Relaxed structures from a DFT study of these cases:
- rutile TiO2 with 2 Y for Ti and 2 Cl for O in 8 formula units; lowest arrangement found, stress-free
- anatase TiO2 with 2 Y for Ti and 2 Cl for O in 8 formula units; lowest arrangement found, stress-free
- α-PbO2-type TiO2 with 2 Y for Ti and 2 Cl for O in 8 formula units; lowest arrangement found, stress-free

They can include metastable forms, forms that only their symmetry keeps from distorting, and reference structures, such as a clean host or a free molecule. Many lattices were held, and may come from another functional. Learned potentials proposed many of the starting structures, and made any amorphous part.

A crystal, started in the rutile structure (Ti3YO7Cl), loosely relaxed in PBEsol with the lattice free:
{"group": "P-1", "cell": {"a": 6.44, "b": 7.368, "c": 7.781, "alpha": 115.42, "beta": 114.32, "gamma": 90.75}, "sites": [["Cl", "2i", 0.1896, 0.4324, 0.2939], ["O", "2i", 0.0354, 0.1902, 0.4606], ["O", "2i", 0.1141, 0.7919, 0.24], ["O", "2i", 0.1898, 0.9942, 0.9998], ["O", "2i", 0.2788, 0.5122, 0.9864], ["O", "2i", 0.3733, 0.7301, 0.7507], ["O", "2i", 0.3853, 0.0919, 0.7836], ["O", "2i", 0.4302, 0.1696, 0.4538], ["Ti", "1c", 0, 0.5, 0], ["Ti", "1d", 0.5, 0, 0], ["Ti", "2i", 0.1178, 0.0385, 0.2344], ["Ti", "2i", 0.2729, 0.8381, 0.5579], ["Y", "2i", 0.3824, 0.4082, 0.7283]]}

A crystal, started in the rutile structure (Ti3YO7Cl), loosely relaxed in PBEsol with the lattice free:
{"group": "C2/m", "cell": {"a": 14.188, "b": 6.446, "c": 7.364, "beta": 118.44}, "sites": [["Cl", "4i", 0.1476, 0, 0.4315], ["O", "4g", 0, 0.19, 0], ["O", "4h", 0, 0.2859, 0.5], ["O", "4i", 0.1081, 0.5, 0.9082], ["O", "4i", 0.1199, 0, 0.7921], ["O", "4i", 0.1243, 0.5, 0.2701], ["O", "8j", 0.2287, 0.1997, 0.1791], ["Ti", "2b", 0, 0.5, 0], ["Ti", "2c", 0, 0, 0.5], ["Ti", "4i", 0.1171, 0, 0.0385], ["Ti", "4i", 0.221, 0.5, 0.1619], ["Y", "4i", 0.1363, 0.5, 0.5929]]}

A crystal, started in the rutile structure (2 Cl, 14 O, 6 Ti and 2 Y atoms), loosely relaxed in PBEsol with the lattice free:
24
Lattice="5.56 5.5384 -0.1101 4.5066 -4.483 -0.005 -4.9586 -0.4597 -6.0164" pbc="T T T"
O 1.519 -2.977 -6.042
Y -0.165 -4.388 -5.916
Cl -1.382 -1.768 -5.837
O 1.233 -0.61 -4.855
O -0.732 1.011 -4.748
Ti 2.372 -2.175 -4.566
Ti 2.532 2.609 -4.392
O 1.379 4.133 -4.371
O 3.953 1.271 -4.305
O 1.225 -2.769 -3.218
Y -0.25 -0.566 -3.143
O 3.587 3.545 -3.091
O 3.33 -1.252 -3.033
Ti 4.592 0.075 -3.013
O 1.697 1.831 -2.975
O 3.487 -3.596 -1.671
Ti 2.131 -2.327 -1.666
Ti 2.662 2.66 -1.669
O 5.925 -0.281 -1.562
O 4.127 1.323 -1.573
O 1.13 -0.785 -1.427
O 6.78 2.321 -0.173
Cl 4.153 3.945 -0.226
Ti 5.466 0.986 -0.142

A crystal, started in the rutile structure (Ti3YO7Cl), relaxed in PBEsol with the lattice free:
{"group": "Imma", "cell": {"a": 6.406, "b": 12.662, "c": 7.29}, "sites": [["Cl", "4e", 0, 0.25, 0.2179], ["O", "4e", 0, 0.25, 0.8184], ["O", "8h", 0, 0.0084, 0.1712], ["O", "16j", 0.2058, 0.1382, 0.5343], ["Ti", "4e", 0, 0.25, 0.5706], ["Ti", "8h", 0, 0.1141, 0.9703], ["Y", "4b", 0, 0, 0.5]]}

A crystal, started in the rutile structure (Ti3YO7Cl), relaxed in r2SCAN+rVV10 with the lattice free:
{"group": "Imma", "cell": {"a": 6.405, "b": 12.708, "c": 7.306}, "sites": [["Cl", "4e", 0, 0.25, 0.2182], ["O", "4e", 0, 0.25, 0.8171], ["O", "8h", 0, 0.0081, 0.1707], ["O", "16j", 0.2061, 0.1382, 0.5349], ["Ti", "4e", 0, 0.25, 0.5705], ["Ti", "8h", 0, 0.1142, 0.9701], ["Y", "4b", 0, 0, 0.5]]}

A crystal, started in the rutile structure (Ti3YO7Cl), relaxed in LDA with the lattice free:
{"group": "Imma", "cell": {"a": 6.356, "b": 12.579, "c": 7.195}, "sites": [["Cl", "4e", 0, 0.25, 0.2188], ["O", "4e", 0, 0.25, 0.8202], ["O", "8h", 0, 0.0088, 0.1722], ["O", "16j", 0.2059, 0.1384, 0.5345], ["Ti", "4e", 0, 0.25, 0.5702], ["Ti", "8h", 0, 0.1142, 0.9705], ["Y", "4b", 0, 0, 0.5]]}

A crystal, started in the columbite structure (Ti3YO7Cl), loosely relaxed in PBEsol with the lattice free:
{"group": "P2_1", "cell": {"a": 6.906, "b": 5.133, "c": 8.423, "beta": 94.45}, "sites": [["Cl", "2a", 0.3286, 0.5733, 0.6927], ["O", "2a", 0.0449, 0.8347, 0.4512], ["O", "2a", 0.0807, 0.6138, 0.9585], ["O", "2a", 0.1374, 0.4359, 0.28], ["O", "2a", 0.2071, 0.0774, 0.8428], ["O", "2a", 0.2863, 0.9743, 0.1448], ["O", "2a", 0.3579, 0.0798, 0.5417], ["O", "2a", 0.4143, 0.4648, 0.0605], ["Ti", "2a", 0.1157, 0.0743, 0.6218], ["Ti", "2a", 0.1536, 0.3066, 0.0846], ["Ti", "2a", 0.3313, 0.8161, 0.9579], ["Y", "2a", 0.3551, 0.7521, 0.3709]]}

A crystal, started in the columbite structure (Ti3YO7Cl), loosely relaxed in PBEsol with the lattice free:
{"group": "P-1", "cell": {"a": 5.255, "b": 7.029, "c": 8.153, "alpha": 98.3, "beta": 91.24, "gamma": 95.92}, "sites": [["Cl", "2i", 0.4992, 0.2818, 0.9248], ["O", "2i", 0.0198, 0.6605, 0.2039], ["O", "2i", 0.0455, 0.848, 0.9147], ["O", "2i", 0.0562, 0.3161, 0.4345], ["O", "2i", 0.1323, 0.0384, 0.673], ["O", "2i", 0.3688, 0.5619, 0.6905], ["O", "2i", 0.3843, 0.0913, 0.2322], ["O", "2i", 0.4479, 0.7801, 0.442], ["Ti", "2i", 0.1079, 0.9208, 0.1489], ["Ti", "2i", 0.2239, 0.2997, 0.6268], ["Ti", "2i", 0.3113, 0.809, 0.6375], ["Y", "2i", 0.2379, 0.4013, 0.199]]}

A crystal, started in the columbite structure (Ti3YO7Cl), relaxed in PBEsol with the lattice free:
{"group": "P-1", "cell": {"a": 5.043, "b": 6.978, "c": 8.746, "alpha": 78.05, "beta": 89.16, "gamma": 88.51}, "sites": [["Cl", "2i", 0.382, 0.7046, 0.9573], ["O", "2i", 0.0555, 0.1633, 0.8645], ["O", "2i", 0.0672, 0.6844, 0.4286], ["O", "2i", 0.0697, 0.4217, 0.2289], ["O", "2i", 0.1343, 0.9216, 0.6657], ["O", "2i", 0.4127, 0.9159, 0.2272], ["O", "2i", 0.4224, 0.4344, 0.693], ["O", "2i", 0.4466, 0.2142, 0.4644], ["Ti", "2i", 0.2245, 0.6529, 0.2368], ["Ti", "2i", 0.2389, 0.6817, 0.6146], ["Ti", "2i", 0.2951, 0.1662, 0.6594], ["Y", "2i", 0.129, 0.1462, 0.1241]]}

A crystal, started in the columbite structure (Ti3YO7Cl), loosely relaxed in r2SCAN+rVV10 with the lattice free:
{"group": "P-1", "cell": {"a": 5.057, "b": 7.019, "c": 8.644, "alpha": 78.31, "beta": 89.73, "gamma": 89.01}, "sites": [["Cl", "2i", 0.3808, 0.7033, 0.9534], ["O", "2i", 0.0547, 0.1645, 0.8639], ["O", "2i", 0.067, 0.4236, 0.2284], ["O", "2i", 0.0698, 0.6836, 0.431], ["O", "2i", 0.13, 0.9235, 0.662], ["O", "2i", 0.4168, 0.9134, 0.2289], ["O", "2i", 0.4236, 0.4336, 0.6899], ["O", "2i", 0.4396, 0.2121, 0.4569], ["Ti", "2i", 0.2238, 0.6529, 0.2372], ["Ti", "2i", 0.2446, 0.6821, 0.618], ["Ti", "2i", 0.2916, 0.1666, 0.6551], ["Y", "2i", 0.1348, 0.1449, 0.1275]]}

A crystal, started in the columbite structure (Ti3YO7Cl), loosely relaxed in LDA with the lattice free:
{"group": "P-1", "cell": {"a": 5.004, "b": 6.958, "c": 8.507, "alpha": 78.35, "beta": 89.67, "gamma": 89.27}, "sites": [["Cl", "2i", 0.3794, 0.7016, 0.9504], ["O", "2i", 0.054, 0.1634, 0.8653], ["O", "2i", 0.0675, 0.6836, 0.4309], ["O", "2i", 0.0675, 0.4227, 0.2275], ["O", "2i", 0.129, 0.9243, 0.6614], ["O", "2i", 0.4179, 0.9125, 0.227], ["O", "2i", 0.4231, 0.4329, 0.6914], ["O", "2i", 0.4406, 0.2125, 0.4547], ["Ti", "2i", 0.2257, 0.6561, 0.2351], ["Ti", "2i", 0.2394, 0.6794, 0.6216], ["Ti", "2i", 0.2895, 0.1686, 0.6528], ["Y", "2i", 0.1364, 0.1438, 0.128]]}
